Relaxed structures: amorphous B50Al36Ca14 oxide

A learned potential made each cell by melting and quenching, and DFT then relaxed it at 0 K.

A cell of the glass, with its volume free (Al15B21Ca6O60), relaxed in r2SCAN+rVV10:
102
Lattice="10.6764 0 0 0 10.6764 0 0 0 10.6764" pbc="T T T"
O 9.944 9.979 0.146
Al 5.253 0.821 0.287
B 5.274 8.835 0.287
O 2.058 9.227 0.309
Ca 2.219 2.591 0.376
O 8.107 8.458 0.371
O 0.871 0.996 0.837
O 6.781 0.823 1.121
O 1.642 7.051 1.117
O 2.308 4.887 1.327
O 7.024 6.087 1.276
B 1.72 8.43 1.345
O 4.015 1.066 1.551
O 5.311 8.941 1.635
B 7.424 1.897 1.674
O 4.721 5.413 1.652
Al 10.19 0.525 1.775
B 1.352 5.84 1.761
O 8.782 1.636 1.962
O 6.821 3.07 2.009
B 6.027 5.604 2.002
O 3.76 3.27 2.113
B 3.521 4.687 2.285
Ca 7.477 9.568 2.302
O 0.292 5.585 2.539
B 3.928 2.018 2.588
O 1.672 8.892 2.625
O 9.757 9.919 2.916
Ca 3.712 9.833 3.001
O 0.109 1.625 3.352
O 6.505 5.373 3.393
O 3.196 5.188 3.528
Al 7.072 3.533 3.72
Al 9.117 1.962 3.82
O 8.927 3.721 3.826
O 3.854 1.593 3.869
Al 9.966 5.155 3.893
B 7.376 6.368 3.94
Al 0.477 9.378 3.858
O 6.96 7.671 3.997
O 7.336 1.747 4.11
O 4.206 7.934 4.367
B 0.945 1.376 4.452
O 8.567 6.084 4.467
O 1.403 0.091 4.587
O 7.193 9.867 4.595
Al 3.684 6.281 4.701
O 0.165 8.064 4.877
B 7.386 8.586 4.968
O 1.216 2.427 5.276
O 6.245 3.759 5.337
O 4.211 10.06 5.304
O 0.211 5.258 5.435
Al 3.91 1.085 5.543
B 4.398 8.724 5.487
Al 7.331 0.689 5.593
O 9.154 1.416 5.66
O 5.631 1.386 6.049
O 4.728 5.64 5.961
O 2.5 6.751 5.953
Al 0.783 6.933 5.969
O 7.96 8.201 6.164
Al 0.656 3.705 6.301
B 6.159 2.682 6.395
B 5.651 4.696 6.386
B 8.821 2.463 6.539
O 4.753 8.243 6.728
O 7.489 2.424 6.946
O 9.669 3.442 6.911
Ca 8.827 6.008 6.93
O 3.119 1.413 7.078
B 8.277 9.247 7.106
O 7.439 10.331 7.105
O 5.2 3.457 7.194
O 6.691 5.306 7.207
Al 3.703 6.874 7.257
O 0.023 7.157 7.538
O 1.682 4.191 7.585
O 9.304 9.132 7.93
Ca 5.301 10.342 7.964
B 2.546 0.67 8.057
O 2.997 9.998 8.052
B 2.767 4.388 8.327
O 3.612 5.469 8.283
B 10.385 8.246 8.426
B 2.229 8.923 8.455
B 6.727 5.365 8.605
O 2.805 7.723 8.574
O 0.884 9.218 8.643
Al 4.954 3.319 8.962
O 7.666 6.268 9.044
O 1.762 1.016 9.111
O 3.224 3.533 9.332
O 5.255 1.73 9.503
O 5.967 4.653 9.46
O 9.961 7.817 9.747
O 5.075 9.939 10.179
Al 0.966 10.442 10.201
O 5.503 7.637 10.277
Ca 3.564 6.364 10.42
Al 7.168 7.047 10.533
B 9.348 8.759 10.522

A cell of the glass, with its volume free (Al15B21Ca6O60), relaxed in r2SCAN+rVV10:
102
Lattice="10.6136 0 0 0 10.6136 0 0 0 10.6136" pbc="T T T"
O 3.771 8.893 0.022
O 1.701 10.063 0.246
O 1.314 6.701 0.31
O 9.095 9.312 0.254
O 9.661 0.968 0.358
Al 9.325 2.712 0.452
O 7.58 3.022 0.701
B 2.938 9.711 0.705
B 6.177 10.032 0.935
O 5.385 5.712 0.959
Al 6.33 7.129 1.446
O 5.992 8.85 1.523
O 8.197 7.052 1.569
O 6.625 0.438 1.741
B 4.271 5.686 1.719
Ca 5.466 2.632 1.833
O 10.201 3.263 1.847
O 3.428 6.741 1.885
Ca 0.07 9.896 1.902
O 3.443 10.146 1.907
Al 1.6 6.627 2.048
O 4.006 4.48 2.425
B 9.072 6.443 2.494
O 10.404 6.522 2.459
O 3.604 1.759 2.839
O 1.59 8.311 2.829
B 3.294 0.432 2.937
B 10.278 2.67 3.036
O 9.934 1.255 3.092
O 5.885 6.862 3.186
O 1.906 5.268 3.271
B 3.026 4.525 3.438
Al 6.843 0.111 3.451
O 8.531 5.807 3.611
Ca 3.877 8.262 3.59
O 6.508 1.791 3.801
B 1.017 8.276 4.119
O 2.987 0.033 4.197
O 0.007 3.284 4.196
O 10.407 8.935 4.188
O 8.425 10.405 4.236
B 9.504 0.702 4.294
Al 7.053 6.356 4.309
O 5.812 9.661 4.386
O 3.312 3.802 4.574
Al 3.362 1.815 4.705
Ca 0.07 5.533 4.688
B 6.127 2.231 5.023
O 1.626 7.568 5.083
O 7.421 7.997 5.063
B 6.104 8.535 5.084
Al 9.036 8.818 5.327
O 10.05 1.033 5.453
O 4.924 2.003 5.557
O 6.464 5.309 5.622
O 7.134 2.975 5.694
O 5.119 7.783 5.661
Al 0.403 2.538 5.771
O 2.111 2.156 5.897
O 9.661 7.291 6.162
B 6.593 4.096 6.316
Al 2.931 3.923 6.39
O 1.254 4.517 6.572
O 3.776 5.49 6.723
Al 5.295 6.312 6.704
O 8.893 9.716 6.862
O 9.971 2.962 7.099
Ca 8.487 1.397 7.189
Ca 1.972 6.752 7.19
B 9.209 6.915 7.388
O 6.026 4.017 7.506
O 8.969 5.63 7.673
O 3.591 2.878 7.887
O 6.495 6.871 7.851
B 9.62 9.237 7.909
Al 0.403 3.885 8.211
O 6.243 1.258 8.308
B 2.55 2.028 8.428
Al 5.257 2.745 8.437
O 9.209 7.949 8.42
O 0.049 9.882 8.457
O 2.761 0.695 8.555
O 2.536 8.505 8.641
O 1.453 2.651 8.85
O 0.857 5.528 8.904
B 6.02 7.254 9.04
O 4.615 7.405 9.032
Al 1.684 10.038 9.046
O 8.089 0.304 9.334
B 6.687 0.452 9.314
Al 8.758 5.028 9.278
B 3.628 8.256 9.441
O 9.698 3.606 9.596
O 7.161 4.785 9.763
B 0.479 6.152 10.054
O 6.861 7.492 10.116
O 5.52 3.097 10.154
O 5.936 10.386 10.213
O 9.662 6.249 10.254
B 6.764 3.683 10.402
Al 8.606 7.677 10.431
B 8.956 10.599 10.391

A cell of the glass, with its volume free (Al15B21Ca6O60), relaxed in r2SCAN+rVV10:
102
Lattice="10.7697 0 0 0 10.7697 0 0 0 10.7697" pbc="T T T"
B 8.016 2.571 0.104
O 0.668 9.178 0.116
O 8.501 5.691 0.317
O 6.291 9.635 0.265
O 2.066 2.41 0.373
O 9.194 9.705 0.569
B 5.476 2.741 0.671
O 2.318 7.563 0.691
O 0.512 5.199 0.838
Al 7.706 10.571 0.76
O 6.814 2.8 0.929
O 9.209 2.979 0.901
B 1.577 8.653 1.047
Al 9.747 4.652 1.224
Ca 4.408 7.059 1.405
B 1.909 1.654 1.46
O 6.076 5.277 1.678
O 0.708 1.115 1.846
O 4.686 2.524 1.785
Al 7.665 6.022 1.833
O 7.129 7.623 2.196
O 2.894 1.096 2.311
O 1.76 9.217 2.252
O 7.408 0.411 2.393
B 4.237 1.414 2.45
O 4.021 5.037 2.629
B 5.392 4.742 2.712
O 8.81 5.003 2.717
O 5.067 0.465 2.972
Ca 8.01 2.899 3.063
Al 1.243 10.647 3.057
B 6.405 0.646 3.269
O 2.267 6.356 3.308
B 6.49 7.851 3.393
O 5.154 7.774 3.541
B 3.268 5.518 3.667
O 5.958 4.132 3.793
O 10.518 10.37 3.981
O 0.615 3.886 4.188
B 1.461 6.915 4.279
O 6.745 1.256 4.469
O 10.098 1.91 4.537
O 3.78 2.539 4.477
O 7.368 8.072 4.486
O 0.271 6.308 4.557
O 2.132 0.018 4.668
B 9.893 0.475 4.751
B 0.049 4.983 4.813
B 0.363 2.725 4.915
O 3.643 5.314 4.959
O 1.937 7.932 5.024
Al 4.706 3.86 5.054
Al 2.802 1.487 5.35
B 7.461 7.208 5.522
O 9.016 0.149 5.736
Ca 4.288 7.461 5.656
Al 1.798 9.456 5.82
O 1.276 2.344 5.93
O 10.057 4.653 5.886
O 6.437 6.366 5.853
Al 7.383 0.695 5.979
O 8.603 7.18 6.314
O 6.714 9.955 6.635
O 3.742 0.964 6.737
O 5.264 3.913 6.699
O 3.362 9.373 6.698
Al 9.145 5.638 6.925
O 0.519 9.614 6.984
Al 6.122 5.311 7.244
B 3.95 10.475 7.194
O 7.317 1.791 7.314
O 7.861 4.537 7.439
Ca 8.993 9.182 7.397
Al 1.15 2.407 7.817
O 4.794 6.662 7.815
B 6.153 9.799 7.85
Al 8.497 2.857 8.014
B 0.412 10.536 8.041
Ca 5.062 2.216 8.114
O 10.224 2.726 8.169
O 4.945 10.373 8.197
O 1.368 0.715 8.253
O 2.576 3.128 8.511
O 9.461 5.981 8.632
O 6.825 9.035 8.775
O 10.06 10.498 8.795
B 5.42 6.741 8.989
O 6.432 5.769 9.061
O 0.874 6.647 9.275
B 10.356 6.9 9.269
Al 8.042 5.179 9.493
O 7.949 3.404 9.632
O 9.666 8.015 9.714
O 5.342 7.681 10.027
B 6.156 8.819 10.013
O 4.834 2.898 10.243
Al 3.081 3.494 10.154
O 8.107 1.19 10.516
Ca 10.467 1.194 10.497
O 3.179 5.175 10.534
B 10.093 9.007 10.63
Al 1.707 6.065 10.719

A cell of the glass, with its volume free (Al15B21Ca6O60), relaxed in r2SCAN+rVV10:
102
Lattice="10.7974 0 0 0 10.7974 0 0 0 10.7974" pbc="T T T"
O 7.295 0.993 0.095
O 4.343 8.235 0.1
Al 7.791 9.905 0.124
B 6.906 4.876 0.201
O 4.431 10.586 0.178
O 2.501 1.065 0.379
O 3.459 3.274 0.465
Al 2.537 8.01 0.566
B 3.132 10.683 0.732
Al 2.97 4.871 0.912
B 3.04 2.172 1.125
O 1.213 4.586 1.111
B 6.604 0.945 1.288
O 7.726 5.103 1.344
O 8.563 8.762 1.264
O 2.561 9.673 1.397
O 6.684 10.465 1.783
O 6.015 1.972 1.948
O 2.031 7.186 1.998
B 9.638 9.172 2.107
B 8.495 4.278 2.159
O 3.787 5.569 2.333
O 3.111 1.984 2.468
O 9.456 10.488 2.549
O 9.656 4.819 2.609
B 6.56 2.935 2.73
O 7.947 3.134 2.668
Ca 8.462 6.951 2.69
O 10.388 8.258 2.692
Al 0.553 4.297 2.756
B 2.562 6.378 3.005
Al 7.773 10.165 3.124
O 0.638 2.709 3.416
O 5.768 3.769 3.496
Ca 1.623 8.925 3.516
O 1.738 5.268 3.569
Al 5.024 5.429 3.552
O 6.256 6.629 3.664
Al 2.119 1.882 3.889
O 7.444 8.696 4.003
O 7.698 0.735 4.176
O 2.939 7.07 4.206
Ca 9.945 1.25 4.294
B 6.276 7.804 4.523
O 5.071 8.615 4.524
O 1.357 0.43 4.589
O 5.699 1.633 5.009
B 6.649 0.713 5.089
Al 4.829 3.146 5.142
O 4.243 4.91 5.067
O 3.156 2.436 5.238
Al 2.549 5.644 5.238
O 3.176 9.888 5.155
B 4.176 9.017 5.449
O 9.453 9.317 5.527
B 1.89 10.416 5.741
O 6.785 7.499 5.875
Al 7.763 9.011 5.948
O 0.982 9.27 5.896
O 6.667 10.458 5.979
O 9.465 2.52 6.066
O 1.166 5.15 6.157
B 10.501 9.421 6.359
B 8.941 3.543 6.562
O 4.32 8.627 6.828
Al 2.977 1.794 6.889
O 5.47 3.41 6.86
O 1.978 0.372 6.983
Ca 6.407 5.566 7.041
O 3.038 6.585 7.014
O 8.374 4.561 7.052
B 4.056 7.401 7.399
O 4.527 1.303 7.534
B 5.561 2.219 7.555
Al 1.428 5.966 7.616
O 10.268 9.797 7.703
O 7.945 9.138 7.759
O 2.521 3.085 7.932
Ca 5.822 10.249 8.011
O 6.645 1.784 8.266
O 0.571 7.308 8.255
O 4.941 6.972 8.371
B 9.039 9.61 8.394
B 1.528 3.422 8.717
O 1.251 4.77 9
Ca 0.89 0.057 9.116
O 9.207 1.936 9.269
O 0.661 2.475 9.262
B 0.637 7.601 9.578
Al 7.549 2.266 9.653
B 10.13 2.819 9.65
O 9.082 9.952 9.707
O 1.487 8.622 10.03
Al 4.715 6.686 10.076
O 6.286 9.329 10.167
O 6.979 3.746 10.295
O 9.85 3.939 10.352
Al 0.285 5.137 10.519
O 3.102 6.187 10.538
O 0.005 6.824 10.514
O 6.07 5.891 10.706
B 5.063 9.393 10.756

A cell of the glass, with its volume free (Al15B21Ca5O59), relaxed in r2SCAN+rVV10:
100
Lattice="10.4164 0 0 0 10.4164 0 0 0 10.4164" pbc="T T T"
Al 3.698 2.947 0.143
O 6.573 3.392 0.086
B 9.938 2.991 0.236
O 1.36 5.128 0.21
O 3.348 7.144 0.2
Al 7.256 1.864 0.388
O 9.954 9.101 0.424
B 0.57 6.389 0.47
O 8.959 2.077 0.564
B 6.427 7.674 0.834
O 9.627 5.948 0.877
O 0.505 3.089 1.214
O 5.998 6.473 1.262
B 2.622 7.433 1.306
B 1.44 4.223 1.401
O 2.854 3.687 1.496
O 1.263 7.203 1.454
B 9.091 8.865 1.457
O 5.865 8.729 1.624
O 8.408 9.98 1.869
O 6.527 1.335 1.97
B 9.084 6.377 2.069
O 8.839 7.737 2.218
Al 6.744 10.036 2.349
O 3.269 7.851 2.421
Al 4.903 7.179 2.515
Ca 10.057 1.24 2.595
O 5.067 3.066 2.634
O 1.222 4.873 2.65
B 6.064 2.268 2.968
Al 3.686 4.057 3.041
O 8.884 5.529 3.113
O 4.371 5.647 3.401
O 1.751 1.117 3.545
Al 10.236 4.461 3.604
O 0.918 9.361 3.747
Ca 1.469 7.033 3.888
B 1.999 10.257 3.872
O 9.667 2.912 4.031
O 6.744 2.235 4.148
O 5.651 7.68 4.079
O 6.497 9.912 4.105
O 2.914 3.635 4.526
O 3.155 9.836 4.51
B 6.511 8.586 4.601
O 9.006 0.308 4.703
Al 7.401 0.836 5.049
Ca 7.612 4.286 5.104
O 0.392 5.076 5.145
Al 4.666 6.277 5.075
Al 10.24 9.604 5.132
O 3.304 7.471 5.181
B 3.606 8.826 5.337
Ca 1.102 2.253 5.397
O 10.215 7.89 5.449
O 7.521 8.259 5.436
B 3.377 3.745 5.806
O 6.208 5.89 5.884
O 3.98 4.914 6.234
B 10.327 4.624 6.385
O 4.446 9.158 6.353
O 0.633 10.388 6.488
O 6.847 1.189 6.64
O 3.148 2.634 6.563
B 9.992 7.319 6.632
O 9.021 4.762 6.739
B 7.705 8.176 6.783
O 5.972 3.377 7.01
O 0.783 3.847 7.145
B 5.971 2.047 7.204
Al 5.549 5.151 7.318
O 0.53 6.584 7.274
O 8.783 7.454 7.299
O 6.962 8.882 7.61
B 1.085 10.14 7.772
B 1.764 6.801 7.859
O 2.432 7.96 7.869
Al 4.133 8.433 7.903
Al 3.152 1.775 8.045
O 4.958 1.479 8.116
O 2.211 0.35 8.198
O 4.761 6.737 8.189
O 2.291 5.623 8.415
O 0.291 9.374 8.633
O 6.601 5.091 8.826
Al 1.239 4.144 8.852
Ca 8.769 5.643 8.886
O 4.863 9.597 9.122
O 2.497 2.935 9.239
Al 6.638 9.288 9.21
B 5.113 0.665 9.398
Al 3.719 6.009 9.413
O 9.998 3.676 9.477
O 6.631 0.577 9.747
O 0.392 7.204 9.667
B 0.115 8.559 9.71
B 5.998 4.345 9.777
O 4.564 4.455 9.879
O 7.232 7.99 10.204
O 4.346 1.342 10.356

A cell of the glass, with its volume free (Al15B21Ca6O60), relaxed in r2SCAN+rVV10:
102
Lattice="10.7456 0 0 0 10.7456 0 0 0 10.7456" pbc="T T T"
O 9.608 1.85 0.229
B 9.908 3.169 0.192
O 3.994 6.736 0.503
O 6.995 0.246 0.645
O 5.255 1.901 0.638
B 5.202 6.166 0.636
Al 0.065 8.483 0.645
Ca 8.569 6.237 0.817
O 1.801 8.778 0.816
O 9.77 9.865 1.092
O 1.591 1.141 1.19
O 9.461 4.056 1.156
Al 2.59 10.405 1.201
B 6.101 1.061 1.306
O 6.28 6.771 1.31
Al 2.627 7.24 1.351
O 1.296 6.167 1.68
O 10.35 7.711 2.211
B 0.214 6.456 2.435
O 7.846 8.023 2.406
O 3.766 9.88 2.366
B 1.26 1.522 2.475
B 6.6 7.458 2.496
O 6.059 1.034 2.646
Al 9.066 9.238 2.659
O 0.699 2.706 2.779
Al 10.106 3.782 2.776
O 4.466 5.163 2.872
O 3.186 7.641 2.99
O 10.305 5.528 3.218
O 6.62 4.269 3.303
B 3.629 8.944 3.313
O 1.626 0.527 3.359
B 5.213 4.138 3.355
O 7.976 10.54 3.515
B 6.707 0.378 3.623
O 5.87 7.436 3.619
O 8.732 3.162 3.696
O 4.653 3.061 3.92
Al 4.358 6.57 3.859
B 7.694 4.012 4.072
O 10.045 9.604 4.221
O 3.919 9.045 4.635
O 6.116 0.329 4.845
B 1.776 0.54 4.796
B 0.473 9.076 4.829
O 0.652 7.77 5.038
Al 8.805 10.573 5.149
O 3.232 0.864 5.176
Al 3.95 2.499 5.341
O 7.978 4.526 5.331
O 1.421 9.958 5.316
O 0.887 1.516 5.368
O 0.027 3.716 5.359
Al 4.575 10.447 5.397
B 1.051 2.834 5.462
O 3.758 6.287 5.462
Ca 10.229 5.991 5.551
O 8.653 1.402 5.835
Al 9.113 3.087 5.793
O 2.371 3.376 5.789
O 8.187 9.54 6.409
Ca 2.46 8.177 6.452
B 4.476 6.195 6.649
O 5.017 2.441 6.696
O 5.36 5.208 6.92
O 5.039 10.015 6.98
Ca 6.753 0.918 7.134
B 8.031 8.379 7.108
B 2.266 3.674 7.222
O 9.035 7.39 7.167
O 9.137 3.667 7.47
Ca 7.513 5.404 7.481
O 4.261 7.262 7.507
O 1.193 3.062 7.785
O 6.905 8.026 7.779
O 3.176 4.369 7.854
O 0.186 5.759 7.866
Al 4.831 3.681 7.961
O 0.604 8.637 8.001
Al 5.276 8.605 7.967
Al 10.581 4.097 8.32
Al 10.318 7.287 8.439
O 2.534 9.758 8.479
B 1.147 9.673 8.699
O 6.376 3.829 8.836
O 6.109 1.056 9.34
O 4.185 2.501 9.322
O 8.244 0.007 9.39
O 4.666 9.183 9.483
B 3.557 9.924 9.466
O 0.447 10.513 9.539
B 6.561 4.774 9.817
O 7.69 5.523 9.755
Ca 1.985 2.09 9.862
B 7.121 0.398 10.031
B 5.129 1.841 10.007
O 0.032 3.642 9.986
O 10.08 7.499 10.164
O 3.292 0.118 10.414
Al 9.685 0.23 10.418
O 5.501 5.024 10.673
